Relaxed crystal structures

Ni25Si9 (P3), no spin, relaxed in r2SCAN:
{"group": "P3", "cell": {"a": 6.607, "c": 9.565}, "sites": [["Ni", "1a", 0, 0, 0], ["Ni", "1a", 0, 0, 0.2618], ["Ni", "1a", 0, 0, 0.7511], ["Ni", "1b", "1/3", "2/3", 0.1537], ["Ni", "1c", "2/3", "1/3", 0.9252], ["Ni", "1b", "1/3", "2/3", 0.7643], ["Ni", "1c", "2/3", "1/3", 0.2952], ["Ni", "3d", 0.0414, 0.3384, 0.6048], ["Ni", "3d", 0.9585, 0.6487, 0.4602], ["Ni", "3d", 0.0765, 0.675, 0.9688], ["Ni", "3d", 0.9364, 0.3015, 0.0993], ["Ni", "3d", 0.0648, 0.3854, 0.3444], ["Ni", "3d", 0.9285, 0.5966, 0.7246], ["Si", "1a", 0, 0, 0.5078], ["Si", "1b", "1/3", "2/3", 0.5054], ["Si", "1c", "2/3", "1/3", 0.5621], ["Si", "3d", 0.0045, 0.6599, 0.2123], ["Si", "3d", 0.9941, 0.3203, 0.8537]]}

Ni25Si9N (P3), no spin, relaxed in r2SCAN:
{"group": "P3", "cell": {"a": 6.669, "c": 9.593}, "sites": [["Ni", "1a", 0, 0, 0], ["Ni", "1a", 0, 0, 0.2617], ["Ni", "1a", 0, 0, 0.7475], ["Ni", "1b", "1/3", "2/3", 0.1458], ["Ni", "1c", "2/3", "1/3", 0.9246], ["Ni", "1b", "1/3", "2/3", 0.762], ["Ni", "1c", "2/3", "1/3", 0.2967], ["Ni", "3d", 0.0431, 0.3342, 0.6037], ["Ni", "3d", 0.9582, 0.6508, 0.4593], ["Ni", "3d", 0.0647, 0.6799, 0.9687], ["Ni", "3d", 0.9318, 0.302, 0.0991], ["Ni", "3d", 0.0728, 0.3939, 0.3428], ["Ni", "3d", 0.9263, 0.5855, 0.7202], ["Si", "1a", 0, 0, 0.5054], ["Si", "1b", "1/3", "2/3", 0.5074], ["Si", "1c", "2/3", "1/3", 0.5561], ["Si", "3d", 0.0005, 0.6588, 0.2154], ["Si", "3d", 0.9727, 0.2968, 0.8523], ["N", "1b", "1/3", "2/3", 0.9551]]}

Ni25Si9C (P3), no spin, relaxed in r2SCAN:
{"group": "P3", "cell": {"a": 6.66, "c": 9.591}, "sites": [["Ni", "1a", 0, 0, 0], ["Ni", "1a", 0, 0, 0.2611], ["Ni", "1a", 0, 0, 0.7483], ["Ni", "1b", "1/3", "2/3", 0.1439], ["Ni", "1c", "2/3", "1/3", 0.9199], ["Ni", "1b", "1/3", "2/3", 0.7616], ["Ni", "1c", "2/3", "1/3", 0.2919], ["Ni", "3d", 0.0452, 0.3373, 0.6005], ["Ni", "3d", 0.9573, 0.6517, 0.455], ["Ni", "3d", 0.0616, 0.6787, 0.9639], ["Ni", "3d", 0.9358, 0.3048, 0.0955], ["Ni", "3d", 0.0711, 0.393, 0.3395], ["Ni", "3d", 0.9255, 0.5893, 0.716], ["Si", "1a", 0, 0, 0.5061], ["Si", "1b", "1/3", "2/3", 0.5008], ["Si", "1c", "2/3", "1/3", 0.5525], ["Si", "3d", 0.0003, 0.6603, 0.2107], ["Si", "3d", 0.98, 0.3064, 0.8483], ["C", "1b", "1/3", "2/3", 0.954]]}

Ni25Si9 (P-3), relaxed in LDA:
{"group": "P-3", "cell": {"a": 6.551, "c": 9.413}, "sites": [["Ni", "1a", 0, 0, 0], ["Ni", "2c", 0, 0, 0.2555], ["Ni", "2d", "1/3", "2/3", 0.1105], ["Ni", "2d", "1/3", "2/3", 0.7361], ["Ni", "6g", 0.0449, 0.3434, 0.5745], ["Ni", "6g", 0.0667, 0.6864, 0.9333], ["Ni", "6g", 0.069, 0.3969, 0.3119], ["Si", "1b", 0, 0, 0.5], ["Si", "2d", "1/3", "2/3", 0.4732], ["Si", "6g", 0.0077, 0.6707, 0.178]]}
